Relaxed point defects in RbGeBr3 (Pna21)

Each is one defect in a periodic cell, named by the atoms that it adds and removes. Nearby atoms may have rearranged, and its site needn't be the most stable one. Unless it was free, the lattice is the bulk crystal's, which may come from another functional.

One interstitial H atom (Br36Ge12HRb12, charge +1), loosely relaxed in r2SCAN+rVV10:
61
Lattice="-8.1876 7.4055 0 0 0 11.1705 8.1876 14.8109 0" pbc="T T T"
Ge 0.196 3.621 0.219
Ge 0.487 10.992 0.226
Ge -3.999 14.816 0.22
Ge 4.425 14.998 0.25
Ge -0.011 18.21 0.167
Ge -4.135 7.245 0.258
Br -5.608 5.139 0.447
Br 2.51 5.089 0.421
Br -1.81 6.165 0.389
Br -1.73 13.37 0.38
Br 6.472 13.516 0.386
Br 2.581 12.375 0.454
Br 0.056 3.242 2.703
Br -4.185 7.845 2.723
Br 4.101 7.852 2.676
Br 0.135 10.558 2.682
Br 4.217 15.357 2.735
Br 0.018 17.935 2.664
Rb -7.609 7.148 2.839
Rb 0.643 7.082 2.833
Rb 0.761 14.491 2.833
Rb -3.397 3.994 2.889
Rb 4.806 11.322 2.9
Rb -3.455 11.288 2.967
Br -1.484 13.364 5.215
Br -5.647 5.121 5.298
Br 2.515 5.129 5.274
Br -1.549 5.996 5.272
Br 2.58 12.527 5.272
Br 6.646 13.349 5.282
Ge -0.325 3.837 5.822
Ge -4.422 7.286 5.798
Ge 3.806 7.255 5.812
Ge -0.246 11.22 5.803
Ge 3.82 14.691 5.824
Ge -0.273 18.615 5.802
Br -2.439 2.404 6.001
Br -6.564 8.682 5.965
Br 1.717 8.69 6.037
Br -2.396 9.814 6.038
Br 1.696 16.108 5.968
Br -2.388 17.157 5.968
Br -0.142 4.254 8.321
Br -4.194 6.939 8.312
Rb -4.944 10.788 8.301
Br 0.027 11.643 8.291
Br -4.116 14.226 8.303
Br 3.99 14.326 8.334
Rb -0.688 15.043 8.293
Br -0.083 19.011 8.3
Rb -0.727 7.696 8.369
Rb 3.512 10.861 8.36
Rb 7.456 15.071 8.361
Rb 3.394 18.249 8.407
Br -2.622 10.03 10.746
Br 1.622 8.776 10.802
Br -6.786 8.887 10.833
Br 1.397 16.193 10.838
Br -2.486 2.356 10.88
Br -2.406 17.036 10.881
H -2.33 11.508 11.008

One interstitial H atom (Br36Ge12HRb12, charge -1), loosely relaxed in r2SCAN+rVV10:
61
Lattice="-8.1876 7.4055 0 0 0 11.1705 8.1876 14.8109 0" pbc="T T T"
Ge 4.4 14.922 0.149
Br 2.505 19.885 0.083
Ge 0.247 3.533 0.225
Ge -3.824 7.551 0.227
Ge 0.144 10.989 0.266
Ge -3.854 14.953 0.308
Br 2.222 12.527 0.38
Br 6.527 13.499 0.373
Br 2.385 4.936 0.528
Br -1.691 6.148 0.47
Br -1.7 13.587 0.564
Rb 4.564 11.5 2.638
Br -0.07 3.007 2.684
Br -4.068 7.963 2.727
Br 4.194 15.281 2.669
Rb -3.539 3.917 2.806
Rb -7.425 6.969 2.777
Br 4.098 8.02 2.802
Br 0.038 10.555 2.766
Rb 0.749 14.719 2.81
Br 1.042 18.168 2.846
Rb 0.726 7.104 2.902
Rb -3.419 11.431 2.935
H -1.647 17.548 3.836
Br 6.678 12.997 4.941
Ge -0.621 18.006 4.971
Br -1.507 5.916 5.238
Br -1.445 13.476 5.229
Br 2.422 5.043 5.254
Br 2.563 12.475 5.262
Br -5.514 5.148 5.398
Ge -0.167 3.781 5.756
Ge -4.317 7.275 5.799
Ge -0.244 11.31 5.844
Ge 3.936 14.603 5.766
Br -2.343 2.237 5.964
Ge 3.87 7.393 5.983
Br -6.518 8.627 5.964
Br -2.372 9.862 5.997
Br 1.876 16.01 6.039
Br 1.65 8.679 6.187
Br -2.842 17.024 6.552
Br -0.044 4.211 8.277
Br -4.103 6.957 8.326
Rb -4.849 10.725 8.333
Br 4.191 14.187 8.286
Rb 7.592 14.8 8.254
Rb 3.51 18.205 8.277
Rb -0.715 7.627 8.41
Br -0.184 11.749 8.355
Br -4.158 14.075 8.414
Rb -0.687 15.194 8.426
Br 0.094 18.827 8.536
Rb 3.172 10.935 8.574
Br -6.728 8.788 10.788
Br 1.596 16.249 10.757
Br 5.629 17.068 10.784
Br 1.443 8.856 10.878
Br -2.609 9.742 10.866
Br -2.641 17.103 10.902
Ge 0.369 18.468 11.088

One interstitial H atom (Br36Ge12HRb12, atomic moments summing to 0.7 μB), loosely relaxed in r2SCAN+rVV10:
61
Lattice="-8.1876 7.4055 0 0 0 11.1705 8.1876 14.8109 0" pbc="T T T"
Ge 0.294 3.561 0.239
Ge -3.794 7.523 0.226
Ge 0.14 10.995 0.233
Br 2.175 12.605 0.239
Ge 4.418 14.928 0.167
Br 2.513 19.863 0.179
Ge -3.855 14.96 0.319
Br -1.66 6.115 0.437
Br 2.417 4.983 0.492
Br 6.517 13.484 0.457
Br -1.732 13.553 0.538
Rb 4.332 11.484 2.538
Br 0.011 3.099 2.715
Br -4.007 7.9 2.738
Br 4.148 15.298 2.678
Rb -3.463 3.959 2.798
Rb -7.401 7.05 2.797
Br 4.11 7.999 2.824
Br 0.117 10.644 2.754
Rb 0.712 14.633 2.779
Rb 0.682 7.144 2.876
Rb -3.41 11.371 2.889
Br 0.906 18.147 2.953
H -1.869 17.377 3.721
Ge -0.868 17.945 4.762
Br 6.635 12.856 4.921
Br 2.534 5.12 5.302
Br -1.52 5.911 5.275
Br 2.548 12.509 5.31
Br -1.48 13.465 5.262
Br -5.535 5.138 5.393
Ge -0.209 3.772 5.783
Ge -4.327 7.274 5.813
Ge -0.289 11.282 5.826
Ge 3.844 14.649 5.779
Br -2.294 2.232 5.92
Ge 3.81 7.298 5.935
Br -6.52 8.643 5.978
Br -2.4 9.844 5.979
Br 1.677 8.712 6.095
Br 1.776 16.071 6.057
Br -2.51 17.091 6.564
Br -0.069 4.152 8.3
Br -4.101 6.952 8.333
Br -0.17 11.644 8.342
Br 4.184 14.233 8.263
Rb 3.582 18.244 8.299
Rb -0.677 7.619 8.416
Rb -4.814 10.746 8.385
Br -4.215 14.2 8.41
Rb 7.618 14.896 8.389
Rb 3.237 10.897 8.537
Rb -0.647 15.045 8.517
Br 0.179 18.885 8.538
Br 1.619 16.289 10.757
Br 5.68 17.052 10.822
Br -6.659 8.808 10.862
Br 1.475 8.883 10.895
Br -2.579 9.709 10.883
Br -2.6 17.104 10.934
Ge 0.373 18.494 11.024
